Relaxed point defects in Ba4SbTe2Br (I4/mmm)

Each is one defect in a periodic cell, named by the atoms that it adds and removes. Nearby atoms may have rearranged, and its site needn't be the most stable one. Unless it was free, the lattice is the bulk crystal's, which may come from another functional.

One Br vacancy (Ba32Br7Sb8Te16, net moment 1 μB), relaxed in r2SCAN+rVV10:
63
Lattice="-13.9116 0 0 0 -13.9116 0 20.8674 20.8674 14.0114" pbc="T T T"
Br -10.434 -10.434 0
Ba -6.956 -10.435 0.003
Br -3.478 -10.434 0
Ba -10.435 -6.956 0.003
Sb -6.956 -6.956 0.003
Ba -3.476 -6.956 0.003
Sb 0 -6.956 0
Br -10.434 -3.478 0
Ba -6.956 -3.476 0.003
Br -3.478 -3.478 0
Sb -6.956 0 0
Ba -6.956 -6.956 3.389
Ba 0 -6.956 3.384
Ba -6.956 0 3.384
Ba 0 0 3.374
Te -3.478 -6.956 3.505
Te 3.478 -6.956 3.505
Te -6.956 -3.478 3.505
Te 0 -3.481 3.498
Te -3.481 0 3.498
Te 3.481 0 3.498
Te -6.956 3.478 3.505
Te 0 3.481 3.498
Ba -3.477 -3.477 3.618
Ba 3.477 -3.477 3.618
Ba -3.477 3.477 3.618
Ba 3.477 3.477 3.618
Ba 3.498 0 7.006
Br 6.956 0 7.006
Ba 10.414 0 7.006
Ba 0 3.498 7.006
Sb 3.479 3.479 7.006
Ba 6.956 3.481 7.006
Sb 10.432 3.479 7.006
Br 0 6.956 7.006
Ba 3.481 6.956 7.006
Br 6.956 6.956 7.006
Ba 10.43 6.956 7.006
Ba 0 10.414 7.006
Sb 3.479 10.432 7.006
Ba 6.956 10.43 7.006
Sb 10.432 10.432 7.006
Ba 3.477 3.477 10.393
Ba 10.435 3.477 10.393
Ba 3.477 10.435 10.393
Ba 10.435 10.435 10.393
Te 6.956 3.478 10.507
Te 13.912 3.481 10.514
Te 3.478 6.956 10.507
Te 10.433 6.956 10.507
Te 6.956 10.433 10.507
Te 13.912 10.431 10.514
Te 3.481 13.912 10.514
Te 10.431 13.912 10.514
Ba 6.956 6.956 10.622
Ba 13.912 6.956 10.627
Ba 6.956 13.912 10.627
Ba 13.912 13.912 10.638
Sb 6.956 6.956 14.008
Ba 10.435 6.956 14.009
Ba 17.388 6.956 14.009
Ba 6.956 10.435 14.009
Ba 6.956 17.388 14.009
